Relaxed structures from a DFT study of Rh on Si's site in SiC (P63mc); 4H polytype, hexagonal (h) Si site

They can include metastable forms, forms that only their symmetry keeps from distorting, and reference structures, such as a clean host or a free molecule. Many lattices were held, and may come from another functional.

A supercell with the defect (36 C, 1 Rh and 35 Si atoms, charge +1), relaxed in r2SCAN:
72
Lattice="9.228 0 0 4.614 7.9917 0 0 0 10.0714" pbc="T T T"
C 1.618 2.709 1.85
C 4.614 2.669 1.883
C 7.611 2.71 1.85
C 3.08 5.325 1.883
C 6.147 5.325 1.883
C 9.228 5.331 1.888
C 4.613 7.9 1.85
C 7.693 7.99 1.888
C 10.763 7.99 1.888
Si 3.102 1.759 2.534
Si 6.127 1.759 2.534
Rh 9.228 1.776 2.5
Si 4.614 4.44 2.527
Si 7.692 4.471 2.534
Si 10.764 4.47 2.534
Si 6.179 7.091 2.534
Si 9.228 7.104 2.522
Si 12.276 7.089 2.534
C 3.081 1.775 4.416
C 6.148 1.775 4.415
C 4.614 4.44 4.415
C 7.688 4.445 4.416
C 10.767 4.444 4.415
C 6.155 7.101 4.415
C 9.228 7.104 4.413
C 12.3 7.1 4.416
C 9.228 1.776 4.502
Si 1.563 2.678 5.047
Si 4.614 2.666 5.041
Si 7.665 2.678 5.047
Si 3.078 5.326 5.041
Si 6.15 5.327 5.041
Si 9.228 5.332 5.043
Si 4.614 7.963 5.047
Si 7.694 7.99 5.043
Si 10.762 7.989 5.043
C 1.54 2.665 6.928
C 4.614 2.663 6.924
C 7.688 2.665 6.928
C 6.153 5.328 6.924
C 9.228 5.33 6.924
C 12.303 5.328 6.924
C 4.614 7.989 6.928
C 7.692 7.99 6.924
C 10.764 7.991 6.924
Si 1.543 0.885 7.546
Si 7.685 0.885 7.546
Si 3.082 3.555 7.549
Si 6.146 3.555 7.549
Si 9.228 3.557 7.546
Si 4.614 6.209 7.549
Si 4.614 0.887 7.555
Si 7.69 6.216 7.555
Si 10.765 6.216 7.555
C 1.541 0.886 9.44
C 4.614 0.888 9.449
C 7.687 0.887 9.44
C 3.083 3.556 9.441
C 6.145 3.556 9.441
C 9.229 3.555 9.44
C 4.614 6.207 9.441
C 7.69 6.216 9.449
C 10.766 6.216 9.449
Si 1.541 2.665 10.027
Si 7.688 2.666 10.026
Si 4.613 7.988 10.026
Si 4.614 2.661 10.066
Si 6.154 5.329 10.066
Si 9.228 5.33 10.069
Si 12.301 5.329 10.066
Si 7.692 7.99 10.069
Si 10.764 7.99 10.069

A supercell with the defect (128 C, 1 Rh and 127 Si atoms, charge +1), relaxed in r2SCAN:
256
Lattice="12.304 0 0 6.152 10.6556 0 0 0 20.1428" pbc="T T T"
C 1.624 2.713 1.85
C 4.624 2.668 1.883
C 7.682 2.668 1.884
C 10.684 2.707 1.851
C 3.084 5.334 1.883
C 6.153 5.328 1.886
C 9.222 5.333 1.885
C 12.302 5.332 1.888
C 4.614 7.983 1.884
C 7.691 7.984 1.885
C 10.765 7.991 1.887
C 13.84 7.991 1.888
C 6.149 10.565 1.851
C 9.231 10.651 1.888
C 12.303 10.654 1.888
C 15.372 10.651 1.888
Si 3.111 1.759 2.535
Si 6.154 1.77 2.524
Si 9.197 1.758 2.534
Rh 12.311 1.781 2.5
Si 4.619 4.443 2.523
Si 7.689 4.444 2.522
Si 10.759 4.475 2.53
Si 13.846 4.479 2.534
Si 6.154 7.101 2.522
Si 9.23 7.105 2.521
Si 12.303 7.111 2.521
Si 15.377 7.108 2.524
Si 7.717 9.745 2.53
Si 16.888 9.75 2.533
Si 10.772 9.763 2.521
Si 13.835 9.763 2.522
C 3.085 1.777 4.418
C 6.154 1.776 4.414
C 9.223 1.776 4.417
C 4.616 4.442 4.414
C 7.691 4.441 4.414
C 10.764 4.447 4.416
C 13.847 4.448 4.417
C 6.154 7.105 4.414
C 9.23 7.105 4.412
C 12.305 7.106 4.413
C 15.381 7.106 4.414
C 7.695 9.764 4.415
C 10.768 9.768 4.414
C 13.843 9.768 4.414
C 16.916 9.764 4.417
C 12.306 1.778 4.503
Si 6.152 0 5.042
Si 4.621 2.667 5.044
Si 7.685 2.667 5.044
Si 3.082 5.333 5.044
Si 6.153 5.329 5.042
Si 9.223 5.333 5.044
Si 12.304 5.334 5.046
Si 4.614 7.986 5.044
Si 7.692 7.985 5.043
Si 10.767 7.992 5.041
Si 13.842 7.992 5.042
Si 9.233 10.653 5.046
Si 15.376 10.653 5.047
Si 1.566 2.68 5.053
Si 10.74 2.68 5.052
Si 6.153 10.626 5.052
C 3.076 -0.001 6.927
C 6.152 0 6.926
C 9.227 0 6.927
C 1.541 2.665 6.933
C 4.615 2.664 6.927
C 7.689 2.664 6.926
C 10.764 2.665 6.932
C 3.077 5.329 6.927
C 6.152 5.328 6.926
C 9.227 5.329 6.926
C 12.304 5.328 6.927
C 4.614 7.991 6.926
C 7.69 7.991 6.926
C 10.766 7.992 6.925
C 13.842 7.992 6.926
C 6.152 10.653 6.932
Si 1.54 0.886 7.561
Si 4.615 0.887 7.56
Si 7.688 0.887 7.56
Si 10.763 0.886 7.561
Si 3.081 3.555 7.563
Si 6.151 3.552 7.561
Si 9.222 3.554 7.563
Si 12.303 3.554 7.561
Si 4.614 6.215 7.561
Si 7.688 6.215 7.56
Si 10.764 6.216 7.56
Si 13.842 6.216 7.56
Si 6.151 8.873 7.563
Si 9.228 8.877 7.56
Si 12.303 8.879 7.559
Si 15.378 8.877 7.56
C 1.536 0.886 9.45
C 4.612 0.886 9.45
C 7.688 0.886 9.45
C 10.764 0.886 9.45
C 12.302 3.55 9.45
C 10.764 6.214 9.45
C 13.84 6.214 9.45
C 9.226 8.878 9.45
C 12.302 8.878 9.449
C 15.378 8.878 9.45
C 3.075 3.551 9.451
C 6.15 3.55 9.45
C 9.225 3.551 9.451
C 4.612 6.214 9.45
C 7.688 6.214 9.45
C 6.15 8.877 9.451
Si 1.537 2.663 10.074
Si 4.614 2.663 10.075
Si 7.688 2.663 10.075
Si 10.765 2.663 10.074
Si 3.075 5.328 10.075
Si 6.151 5.327 10.075
Si 9.227 5.328 10.075
Si 12.303 5.328 10.074
Si 4.612 7.99 10.075
Si 7.69 7.99 10.075
Si 10.765 7.991 10.074
Si 13.84 7.991 10.074
Si 6.151 10.654 10.074
Si 9.228 10.654 10.074
Si 12.303 10.654 10.074
Si 15.378 10.654 10.074
C 0 0 11.959
C 3.076 0 11.959
C 6.152 0 11.959
C 9.228 0 11.959
C 1.538 2.664 11.959
C 4.614 2.664 11.96
C 7.69 2.664 11.96
C 10.766 2.664 11.959
C 3.076 5.328 11.96
C 6.152 5.328 11.96
C 9.228 5.328 11.96
C 12.304 5.328 11.96
C 4.614 7.991 11.96
C 7.69 7.991 11.96
C 10.766 7.992 11.959
C 13.842 7.992 11.959
Si 3.077 1.776 12.589
Si 6.153 1.776 12.589
Si 9.228 1.776 12.589
Si 12.305 1.777 12.588
Si 4.615 4.441 12.589
Si 7.691 4.44 12.589
Si 10.767 4.441 12.589
Si 13.843 4.441 12.589
Si 6.153 7.104 12.589
Si 9.229 7.105 12.589
Si 12.305 7.105 12.589
Si 15.38 7.105 12.589
Si 7.691 9.768 12.589
Si 10.767 9.768 12.589
Si 13.842 9.768 12.589
Si 16.918 9.768 12.589
C 3.078 1.777 14.482
C 6.154 1.777 14.482
C 9.23 1.777 14.482
C 12.306 1.778 14.482
C 4.616 4.442 14.483
C 7.692 4.442 14.483
C 10.768 4.442 14.482
C 13.844 4.442 14.482
C 6.154 7.106 14.483
C 9.231 7.106 14.482
C 12.306 7.106 14.483
C 15.381 7.106 14.482
C 7.692 9.769 14.482
C 10.769 9.769 14.483
C 13.843 9.769 14.483
C 16.92 9.769 14.482
Si 0.001 0 15.1
Si 3.078 0 15.102
Si 6.153 0.001 15.104
Si 9.228 0 15.101
Si 1.54 2.665 15.1
Si 4.616 2.664 15.102
Si 7.691 2.664 15.102
Si 10.767 2.665 15.1
Si 3.077 5.33 15.102
Si 6.153 5.329 15.103
Si 9.229 5.329 15.102
Si 12.305 5.33 15.102
Si 4.614 7.992 15.102
Si 7.692 7.992 15.102
Si 10.767 7.993 15.104
Si 13.843 7.993 15.104
C 0 -0.001 16.991
C 3.078 -0.001 16.992
C 6.152 0 16.994
C 9.226 -0.001 16.991
C 1.539 2.665 16.991
C 4.616 2.663 16.991
C 7.689 2.663 16.992
C 10.765 2.665 16.991
C 3.076 5.33 16.991
C 6.153 5.328 16.993
C 9.228 5.33 16.992
C 12.304 5.33 16.992
C 4.613 7.992 16.992
C 7.692 7.991 16.992
C 10.767 7.992 16.994
C 13.842 7.992 16.994
Si 1.541 0.886 17.61
Si 4.614 0.887 17.62
Si 7.689 0.887 17.62
Si 10.762 0.885 17.61
Si 3.079 3.554 17.61
Si 6.152 3.552 17.619
Si 9.224 3.554 17.611
Si 12.303 3.555 17.61
Si 4.614 6.215 17.619
Si 7.689 6.215 17.62
Si 10.765 6.216 17.621
Si 13.841 6.216 17.62
Si 6.152 8.876 17.611
Si 9.228 8.879 17.621
Si 12.303 8.879 17.622
Si 15.379 8.879 17.62
C 1.539 0.885 19.51
C 4.612 0.886 19.518
C 7.688 0.886 19.518
C 10.76 0.884 19.509
C 3.083 3.556 19.508
C 6.151 3.551 19.516
C 9.218 3.555 19.51
C 12.302 3.553 19.51
C 4.613 6.214 19.516
C 7.688 6.214 19.517
C 10.764 6.214 19.518
C 13.84 6.214 19.518
C 6.151 8.869 19.511
C 9.226 8.878 19.518
C 12.302 8.878 19.519
C 15.378 8.878 19.518
Si 1.543 2.666 20.095
Si 4.617 2.662 20.135
Si 7.686 2.662 20.135
Si 10.761 2.664 20.097
Si 6.151 5.327 20.139
Si 9.226 5.331 20.138
Si 12.303 5.331 20.138
Si 15.38 5.331 20.135
Si 7.692 7.989 20.138
Si 10.766 7.991 20.14
Si 13.84 7.991 20.14
Si 16.914 7.989 20.136
Si 6.15 10.651 20.097
Si 9.23 10.653 20.138
Si 12.303 10.653 20.14
Si 15.375 10.652 20.138

A supercell with the defect (36 C, 1 Rh and 35 Si atoms, charge +1), relaxed in HSE06 with r2SCAN's correction to the forces for the k-mesh:
72
Lattice="9.2062 0 0 4.6031 7.9728 0 0 0 10.0483" pbc="T T T"
C 1.607 2.698 1.85
C 4.603 2.662 1.88
C 7.601 2.698 1.851
C 3.073 5.312 1.88
C 6.133 5.312 1.88
C 9.206 5.318 1.885
C 4.602 7.889 1.85
C 7.675 7.97 1.884
C 10.737 7.97 1.885
Si 3.098 1.755 2.53
Si 6.115 1.756 2.53
Rh 9.209 1.773 2.489
Si 4.605 4.431 2.522
Si 7.676 4.463 2.53
Si 10.74 4.462 2.53
Si 6.168 7.075 2.53
Si 9.209 7.088 2.517
Si 12.249 7.075 2.53
C 3.08 1.776 4.407
C 6.139 1.776 4.406
C 4.609 4.435 4.406
C 7.676 4.441 4.407
C 10.747 4.44 4.406
C 6.147 7.09 4.406
C 9.212 7.093 4.403
C 12.277 7.089 4.407
C 9.212 1.778 4.478
Si 3.075 0.001 5.033
Si 6.136 0.001 5.033
Si 1.562 2.675 5.034
Si 4.606 2.663 5.031
Si 7.65 2.675 5.035
Si 3.073 5.317 5.031
Si 6.138 5.318 5.031
Si 9.209 5.323 5.033
Si 4.605 7.948 5.035
C 1.536 2.658 6.912
C 4.604 2.656 6.909
C 7.671 2.658 6.912
C 3.068 5.315 6.909
C 6.139 5.316 6.909
C 9.207 5.317 6.91
C 4.603 7.971 6.912
C 7.674 7.971 6.91
C 10.739 7.971 6.91
Si 1.536 0.88 7.529
Si 4.601 0.883 7.539
Si 7.665 0.881 7.529
Si 3.072 3.544 7.533
Si 6.13 3.544 7.533
Si 9.204 3.546 7.529
Si 4.6 6.193 7.533
Si 7.67 6.199 7.539
Si 10.738 6.199 7.539
C 1.531 0.878 9.418
C 4.597 0.88 9.428
C 7.662 0.879 9.418
C 3.069 3.542 9.421
C 6.124 3.542 9.421
C 9.2 3.541 9.418
C 4.596 6.187 9.421
C 7.666 6.196 9.428
C 10.734 6.196 9.428
Si 1.534 2.656 10.003
Si 4.6 2.652 10.043
Si 7.666 2.657 10.003
Si 6.136 5.315 10.043
Si 9.203 5.316 10.046
Si 12.269 5.314 10.043
Si 7.671 7.969 10.046
Si 10.735 7.969 10.046
Si 13.805 7.967 10.003

A supercell with the defect (36 C, 1 Rh and 35 Si atoms, charge +1), relaxed in PBEsol with r2SCAN's correction to the forces for the k-mesh:
72
Lattice="9.2371 0 0 4.6185 7.9995 0 0 0 10.0796" pbc="T T T"
C 1.607 2.704 1.857
C 4.618 2.671 1.886
C 7.629 2.707 1.855
C 3.083 5.329 1.885
C 6.153 5.329 1.885
C 9.237 5.336 1.89
C 4.617 7.918 1.856
C 7.701 7.997 1.89
C 10.773 7.997 1.889
Si 3.106 1.761 2.539
Si 6.137 1.761 2.538
Rh 9.237 1.778 2.501
Si 4.621 4.446 2.53
Si 7.704 4.476 2.538
Si 10.774 4.474 2.538
Si 6.188 7.102 2.538
Si 9.239 7.112 2.525
Si 12.29 7.1 2.539
C 3.091 1.783 4.421
C 6.16 1.782 4.42
C 4.625 4.45 4.42
C 7.702 4.456 4.421
C 10.784 4.455 4.42
C 6.168 7.114 4.42
C 9.243 7.117 4.416
C 12.319 7.113 4.421
C 9.244 1.784 4.491
Si 3.086 0.002 5.048
Si 6.157 0.001 5.048
Si 1.567 2.683 5.048
Si 4.622 2.672 5.047
Si 7.678 2.684 5.048
Si 3.084 5.335 5.047
Si 6.159 5.336 5.046
Si 9.24 5.341 5.048
Si 4.621 7.976 5.048
C 1.542 2.667 6.933
C 4.619 2.665 6.931
C 7.697 2.667 6.933
C 3.079 5.333 6.931
C 6.16 5.333 6.931
C 9.238 5.335 6.931
C 4.619 7.998 6.933
C 7.7 7.998 6.931
C 10.775 7.998 6.931
Si 1.542 0.883 7.552
Si 4.617 0.886 7.562
Si 7.691 0.884 7.552
Si 3.082 3.555 7.556
Si 6.151 3.556 7.556
Si 9.236 3.558 7.552
Si 4.616 6.214 7.556
Si 7.696 6.22 7.562
Si 10.774 6.22 7.562
C 1.536 0.881 9.447
C 7.687 0.882 9.447
C 9.231 3.554 9.447
C 4.612 0.883 9.458
C 3.079 3.553 9.451
C 6.144 3.554 9.451
C 4.611 6.208 9.451
C 7.691 6.216 9.458
C 10.769 6.217 9.457
Si 7.694 2.665 10.036
Si 10.773 2.663 10.037
Si 13.851 7.997 10.036
Si 4.615 2.661 10.075
Si 6.157 5.332 10.075
Si 9.233 5.333 10.077
Si 12.309 5.332 10.075
Si 7.696 7.996 10.077
Si 10.77 7.996 10.077
